Relaxed surfaces of Sr7Bi23O40 (C2/m)

Miller indices refer to the conventional cell with roughly a = 19.8 Å, b = 20.1 Å, c = 6.9 Å, beta = 96.8°. A slab's termination, or an adsorbate's site, needn't be the most stable one. Unless it was free, the lattice is the bulk crystal's, which may come from another functional.

A (100) slab (46 Bi, 80 O and 14 Sr atoms), relaxed in r2SCAN+rVV10:
140
Lattice="6.8708 0 0 0 19.9097 0 0 0 31.3246" pbc="T T F"
Bi 4.486 0 7.913
O 3.141 1.676 7.939
Bi 1.042 1.973 7.862
Bi 4.591 4.081 7.882
O 6.666 4.435 7.908
Bi 1.266 5.996 7.93
Bi 4.737 8.061 7.909
Bi 1.097 9.955 7.905
O 3.217 9.955 7.945
Bi 4.737 11.849 7.909
Bi 1.266 13.914 7.93
O 6.666 15.475 7.908
Bi 4.591 15.829 7.882
Bi 1.042 17.937 7.862
O 3.141 18.233 7.939
O 3.87 6.117 7.998
O 0.127 7.796 7.988
O 0.127 12.114 7.988
O 3.87 13.792 7.998
O 0.365 0 8.223
O 4.565 0 9.934
O 1.008 2.23 9.876
O 4.51 3.914 9.891
O 1.366 6.006 9.944
O 4.712 8.144 9.935
O 1.041 9.955 9.917
O 4.712 11.765 9.935
O 1.366 13.904 9.944
O 4.51 15.995 9.891
O 1.008 17.679 9.876
Sr 6.807 0 10.957
Sr 3.38 1.964 11.012
Bi 0.027 4.027 10.981
Bi 3.541 9.955 10.971
Bi 0.027 15.883 10.981
Sr 3.38 17.946 11.012
Sr 3.56 5.922 11.115
Sr 0.132 7.98 11.1
Sr 0.132 11.93 11.1
Sr 3.56 13.988 11.115
O 2.139 0 11.921
O 5.864 2.363 12.031
O 5.917 5.967 12.043
O 5.917 13.943 12.043
O 5.864 17.547 12.031
O 1.983 3.836 12.082
O 2.624 8.06 12.09
O 2.624 11.849 12.09
O 1.983 16.074 12.082
O 5.38 9.955 12.156
O 6.249 0 13.545
O 3.579 1.73 13.815
O 3.654 5.381 13.787
O 0.281 8.377 13.762
O 0.281 11.533 13.762
O 3.654 14.528 13.787
O 3.579 18.18 13.815
Bi 2.123 0 13.971
Bi 5.741 2.023 14.066
Bi 2.234 3.78 14.136
Bi 5.692 6.091 14.115
Bi 2.344 7.951 14.131
Bi 2.344 11.959 14.131
Bi 5.692 13.819 14.115
Bi 2.234 16.129 14.136
Bi 5.741 17.886 14.066
Bi 5.745 9.955 14.189
O 0.017 4.362 14.323
O 0.017 15.548 14.323
O 2.944 9.955 14.449
O 2.701 0 16.876
O 5.628 5.593 17.002
O 5.628 14.316 17.002
Bi 6.771 0 17.135
Bi 3.302 2.004 17.194
Bi 6.825 3.864 17.21
Bi 3.412 6.174 17.189
Bi 3.412 13.735 17.189
Bi 6.825 16.046 17.21
Bi 3.302 17.905 17.194
Bi 6.775 7.932 17.259
Bi 6.775 11.978 17.259
Bi 3.523 9.955 17.353
O 1.992 4.574 17.537
O 2.067 8.225 17.509
O 2.067 11.685 17.509
O 1.992 15.336 17.537
O 5.365 1.578 17.562
O 5.365 18.332 17.562
O 6.267 9.955 17.779
O 0.266 0 19.169
O 3.021 1.894 19.235
O 3.663 6.119 19.243
O 3.663 13.79 19.243
O 3.021 18.015 19.235
O 6.599 3.988 19.281
O 6.652 7.592 19.294
O 6.652 12.318 19.294
O 6.599 15.922 19.281
O 3.507 9.955 19.404
Sr 5.513 1.975 20.225
Sr 2.085 4.033 20.21
Sr 2.085 15.877 20.21
Sr 5.513 17.935 20.225
Bi 5.619 5.928 20.344
Sr 2.265 7.991 20.313
Sr 2.265 11.919 20.313
Bi 5.619 13.982 20.344
Bi 2.104 0 20.354
Sr 5.71 9.955 20.368
O 4.605 0 21.407
O 0.934 1.81 21.389
O 4.28 3.949 21.381
O 1.136 6.04 21.434
O 4.638 7.724 21.448
O 1.08 9.955 21.391
O 4.638 12.185 21.448
O 1.136 13.869 21.434
O 4.28 15.96 21.381
O 0.934 18.099 21.389
O 5.28 9.955 23.102
O 5.519 2.159 23.337
O 1.776 3.837 23.327
O 1.776 16.072 23.327
O 5.519 17.75 23.337
O 2.429 0 23.379
Bi 4.548 0 23.42
Bi 0.909 1.894 23.416
Bi 4.38 3.959 23.395
O 5.85 5.52 23.416
Bi 1.055 5.874 23.442
O 2.505 8.279 23.385
Bi 1.16 9.955 23.412
O 2.505 11.631 23.385
Bi 1.055 14.036 23.442
O 5.85 14.39 23.416
Bi 4.38 15.95 23.395
Bi 0.909 18.016 23.416
Bi 4.603 7.982 23.462
Bi 4.603 11.927 23.462
